Relaxed crystal structures

MgBeSiO4 (Pnma), relaxed in r2SCAN:
{"group": "Pnma", "cell": {"a": 9.721, "b": 5.506, "c": 4.439}, "sites": [["Si", "4a", 0, 0, 0], ["Mg", "4c", 0.2732, 0.25, 0.985], ["Be", "4c", 0.0857, 0.25, 0.4177], ["O", "4c", 0.0766, 0.25, 0.7739], ["O", "4c", 0.4333, 0.25, 0.2826], ["O", "8d", 0.143, 0.0167, 0.2379]]}

MgBeSiO4 (Cmcm), relaxed in r2SCAN:
{"group": "Cmcm", "cell": {"a": 5.511, "b": 8.184, "c": 5.577}, "sites": [["Mg", "4a", 0, 0, 0], ["Be", "4c", 0, 0.3515, 0.25], ["Si", "4c", 0, 0.6396, 0.25], ["O", "8f", 0, 0.2543, 0.5038], ["O", "8g", 0.222, 0.5025, 0.25]]}

MgBeSiO4 (Pnma), relaxed in r2SCAN:
{"group": "Pnma", "cell": {"a": 10.23, "b": 5.542, "c": 4.809}, "sites": [["Mg", "4a", 0, 0, 0], ["Be", "4c", 0.2305, 0.25, 0.3459], ["Si", "4c", 0.3954, 0.25, 0.9169], ["O", "4c", 0.0392, 0.25, 0.7267], ["O", "4c", 0.3869, 0.25, 0.2587], ["O", "8d", 0.1654, 0.501, 0.2817]]}

MgBeSiO4 (P21/c), no spin, relaxed in r2SCAN:
{"group": "P2_1/c", "cell": {"a": 5.407, "b": 4.6, "c": 11.014, "beta": 94.09}, "sites": [["Mg", "2a", 0, 0, 0], ["Mg", "2b", 0.5, 0, 0], ["Be", "4e", 0.3232, 0.4155, 0.2476], ["Si", "4e", 0.196, 0.9258, 0.3737], ["O", "4e", 0.2564, 0.7116, 0.0083], ["O", "4e", 0.2474, 0.2761, 0.3838], ["O", "4e", 0.5998, 0.2664, 0.2127], ["O", "4e", 1.0854, 0.3105, 0.1608]]}

MgBeSiO4 (Pnma), no spin, relaxed in r2SCAN:
{"group": "Pnma", "cell": {"a": 9.201, "b": 5.663, "c": 5.297}, "sites": [["Mg", "4a", 0, 0, 0], ["Be", "4c", 0.8229, 0.25, 0.6938], ["Si", "4c", 0.1683, 0.25, 0.4753], ["O", "4c", 0.143, 0.25, 0.7886], ["O", "4c", 0.8479, 0.25, 0.0293], ["O", "8d", 0.1112, 0.013, 0.3398]]}

MgBeSiO4 (Pnma), relaxed in r2SCAN:
{"group": "Pnma", "cell": {"a": 9.201, "b": 5.663, "c": 5.297}, "sites": [["Mg", "4a", 0, 0, 0], ["Be", "4c", 0.8229, 0.25, 0.6938], ["Si", "4c", 0.1683, 0.25, 0.4753], ["O", "4c", 0.143, 0.25, 0.7886], ["O", "4c", 0.8479, 0.25, 0.0293], ["O", "8d", 0.1112, 0.013, 0.3398]]}
